Relaxed structures from a DFT study of the reaction Co(CH2CHCH2)(CO)3* → Co(CH2CHCH)(CO)3* + H* on Co/Si-terminated CoSi(100) precovered with 14.1 Si per nm²

They can include metastable forms and reference structures, such as a clean host or a free molecule. Learned potentials proposed many of the starting structures, and made any amorphous part.

A slab (Co64Si86), relaxed in rev-vdW-DF2 with the first 64 atoms held:
150
Lattice="12.4992 0 0 0 12.4992 0 0 0 30" pbc="T T F"
Co 0 2.219 6
Co 6.25 2.219 6
Co 3.125 5.344 6
Co 9.374 5.344 6
Co 0 8.469 6
Co 6.25 8.469 6
Co 3.125 11.594 6
Co 9.374 11.594 6
Si 0.983 0 6.055
Si 7.232 0 6.055
Si 4.107 3.125 6.055
Si 10.357 3.125 6.055
Si 0.983 6.25 6.055
Si 7.232 6.25 6.055
Si 4.107 9.374 6.055
Si 10.357 9.374 6.055
Si 4.687 0.58 6.874
Si 10.937 0.58 6.874
Co 2.468 1.562 6.929
Co 8.718 1.562 6.929
Si 1.562 3.704 6.874
Si 7.812 3.704 6.874
Co 5.593 4.687 6.929
Co 11.842 4.687 6.929
Si 4.687 6.829 6.874
Si 10.937 6.829 6.874
Co 2.468 7.812 6.929
Co 8.718 7.812 6.929
Si 1.562 9.954 6.874
Si 7.812 9.954 6.874
Co 5.593 10.937 6.929
Co 11.842 10.937 6.929
Co 4.687 2.468 8.21
Co 10.937 2.468 8.21
Co 1.562 5.593 8.21
Co 7.812 5.593 8.21
Co 4.687 8.718 8.21
Co 10.937 8.718 8.21
Co 1.562 11.842 8.21
Co 7.812 11.842 8.21
Si 0.58 1.562 8.264
Si 6.829 1.562 8.264
Si 3.704 4.687 8.264
Si 9.954 4.687 8.264
Si 0.58 7.812 8.264
Si 6.829 7.812 8.264
Si 3.704 10.937 8.264
Si 9.954 10.937 8.264
Co 5.344 0 9.139
Co 11.594 0 9.139
Si 3.125 0.983 9.084
Si 9.374 0.983 9.084
Co 2.219 3.125 9.139
Co 8.469 3.125 9.139
Si 0 4.107 9.084
Si 6.25 4.107 9.084
Co 5.344 6.25 9.139
Co 11.594 6.25 9.139
Si 3.125 7.232 9.084
Si 9.374 7.232 9.084
Co 2.219 9.374 9.139
Co 8.469 9.374 9.139
Si 0 10.357 9.084
Si 6.25 10.357 9.084
Co 0.016 2.217 10.424
Co 6.265 2.216 10.409
Si 4.108 3.122 10.444
Co 3.1 5.329 10.424
Co 9.389 5.345 10.437
Co 0.019 8.469 10.422
Co 6.25 8.464 10.407
Co 3.119 11.584 10.439
Co 9.382 11.599 10.446
Si 10.372 3.15 10.483
Si 0.961 6.237 10.509
Si 7.249 6.248 10.479
Si 4.102 9.39 10.474
Si 10.368 9.4 10.481
Si 0.97 12.479 10.512
Si 7.242 12.487 10.506
Si 4.69 0.554 11.275
Si 10.948 0.576 11.315
Co 2.451 1.553 11.339
Co 8.729 1.577 11.323
Si 1.553 3.692 11.308
Si 7.83 3.745 11.267
Co 5.601 4.701 11.316
Si 4.679 6.811 11.255
Si 10.943 6.819 11.31
Co 2.462 7.797 11.335
Co 8.725 7.82 11.305
Si 1.574 9.939 11.312
Si 7.808 10 11.274
Co 11.837 4.7 11.409
Co 5.59 10.938 11.365
Co 11.839 10.953 11.411
Co 4.713 2.425 12.542
Co 10.962 2.465 12.591
Si 3.692 4.675 12.633
Co 4.689 8.615 12.593
Co 10.953 8.703 12.577
Si 6.85 1.579 12.685
Co 1.517 5.52 12.72
Co 7.849 5.642 12.709
Si 6.833 7.821 12.664
Co 1.543 11.763 12.716
Si 0.587 1.613 12.763
Si 0.572 7.84 12.751
Si 3.745 10.909 12.843
Co 7.85 11.889 12.769
Si 9.996 4.702 12.88
Si 9.998 10.951 12.857
Si 3.082 0.832 13.415
Si 6.274 4 13.404
Co 8.421 9.358 13.423
Si 9.386 1.031 13.489
Co 8.395 3.143 13.474
Si 3.075 7.096 13.457
Si 9.379 7.257 13.483
Co 2.268 9.282 13.542
Si 6.257 10.218 13.498
Co 5.31 0.101 13.645
Co 2.361 3.059 13.589
Si 12.475 3.954 13.649
Si 12.47 10.179 13.625
Co 11.575 0.064 13.747
Co 5.299 6.197 13.688
Co 11.561 6.299 13.744
Si 4.684 1.991 14.884
Si 4.782 8.285 14.893
Si 1.12 12.473 14.931
Si 4.275 4.435 15.043
Si 1.111 6.277 14.951
Si 7.184 6.369 14.982
Si 7.088 0.085 15.106
Si 8.485 10.689 15.197
Si 8.472 4.413 15.331
Si 5.044 11.016 15.484
Si 10.811 1.3 15.636
Si 8.489 2.012 15.626
Si 1.767 4.012 15.616
Si 10.809 7.565 15.612
Si 8.502 8.281 15.613
Si 1.721 10.216 15.557
Si 10.672 5.244 15.717
Si 10.678 11.475 15.687
Si 2.478 1.753 15.767
Si 2.558 8.03 15.776
Si 11.998 3.365 16.017
Si 11.989 9.597 16.033
